Relaxed surfaces of TbYSb2 (R-3m)

Miller indices refer to the conventional cell with roughly a = 4.4 Å, c = 21.4 Å. A slab's termination, or an adsorbate's site, needn't be the most stable one. Unless it was free, the lattice is the bulk crystal's, which may come from another functional.

A (10-14) slab (10 Sb, 5 Tb and 5 Y atoms), relaxed in r2SCAN+rVV10:
20
Lattice="4.373 0 0 0 8.7458 0 0 0 27.7504" pbc="T T F"
Sb 0 4.374 7.583
Sb 0 8.744 7.582
Tb 2.187 2.186 7.804
Y 2.187 6.559 7.802
Sb 2.187 2.185 10.803
Tb 0 4.374 10.759
Sb 2.187 6.56 10.804
Y 0 8.744 10.757
Sb 0 0.002 13.874
Y 2.187 2.186 13.875
Sb 0 4.371 13.876
Tb 2.187 6.559 13.875
Sb 2.187 2.188 16.948
Sb 2.187 6.558 16.947
Y 0 4.375 16.993
Tb 0 8.744 16.991
Tb 2.187 2.187 19.946
Y 2.187 6.559 19.949
Sb 0 4.375 20.168
Sb 0 8.744 20.167
